Relaxed surfaces of Ca3Ni4Ge4 (Immm)

Miller indices refer to the conventional cell with roughly a = 13.9 Å, b = 6.6 Å, c = 4.1 Å. A slab's termination, or an adsorbate's site, needn't be the most stable one. Unless it was free, the lattice is the bulk crystal's, which may come from another functional.

A (100) slab (6 Ca, 8 Ge and 8 Ni atoms), relaxed in r2SCAN with the first 8 atoms held:
22
Lattice="4.1562 0 0 0 6.6868 0 0 0 26.7022" pbc="T T F"
Ca 2.078 3.343 10.8
Ca 2.078 0 12.501
Ge 0 2.093 12.501
Ge 0 4.594 12.501
Ca 2.078 3.343 14.201
Ni 0 1.266 14.876
Ni 0 5.421 14.876
Ge 2.078 0 15.468
Ca 0 0 7.42
Ni 2.078 2.088 8.444
Ni 2.078 4.599 8.444
Ge 0 3.343 8.513
Ge 2.078 0 9.534
Ni 0 1.272 10.045
Ni 0 5.415 10.045
Ge 0 3.343 16.278
Ni 2.078 2.071 16.789
Ni 2.078 4.615 16.789
Ca 0 0 17.51
Ge 2.078 1.203 19.122
Ge 2.078 5.483 19.122
Ca 0 3.343 19.301

A (411) slab (15 Ca, 20 Ge and 20 Ni atoms), relaxed in r2SCAN:
55
Lattice="7.8732 0 0 0.4515 9.7271 0 0 0 26.6725" pbc="T T F"
Ge 2.2 4.395 8.001
Ca 2.376 1.227 8.212
Ca 4.245 6.476 8.2
Ge 1.451 8.274 8.322
Ni 5.262 1.514 8.35
Ca 7.236 3.878 8.421
Ni 7.207 0.191 8.682
Ge 4.351 3.573 8.81
Ni 7.188 7.393 8.88
Ge 5.493 8.995 8.952
Ni 1.496 6.218 9.468
Ni 3.301 8.526 9.994
Ge 7.944 1.754 10.303
Ge 7.258 5.818 10.671
Ca 2.196 3.696 10.913
Ni 5.054 4.757 10.9
Ni 5.447 7.523 10.878
Ca 5.031 1.396 10.998
Ca 0.494 8.504 11.022
Ge 3.277 6.377 11.134
Ge 2.164 0.778 11.284
Ni 7.192 3.697 11.897
Ni 1.14 5.98 12.431
Ge 6.143 8.924 12.836
Ge 5.016 3.385 13.066
Ca 7.863 1.174 13.306
Ni 3.274 5.06 13.313
Ca 3.291 8.446 13.336
Ni 2.856 2.105 13.359
Ca 6.141 5.991 13.367
Ge 1.115 3.78 13.607
Ge 0.439 7.969 13.837
Ni 4.991 1.185 14.241
Ni 6.812 3.468 14.776
Ge 3.966 6.387 15.389
Ge 2.853 0.788 15.538
Ca 1.099 5.769 15.674
Ca 6.088 8.388 15.65
Ni 1.076 2.409 15.772
Ca 3.935 3.469 15.76
Ni 1.135 9.369 15.795
Ge 6.746 1.347 16.001
Ge 6.06 5.412 16.37
Ni 3.281 8.366 16.679
Ni 4.635 0.947 17.204
Ge 1.089 7.897 17.72
Ni 7.268 9.499 17.792
Ge 1.779 3.592 17.863
Ni 6.796 6.974 17.99
Ca 6.768 3.287 18.252
Ni 0.869 5.651 18.322
Ge 5.131 8.619 18.35
Ca 1.886 0.689 18.473
Ca 3.755 5.938 18.46
Ge 3.931 2.77 18.672
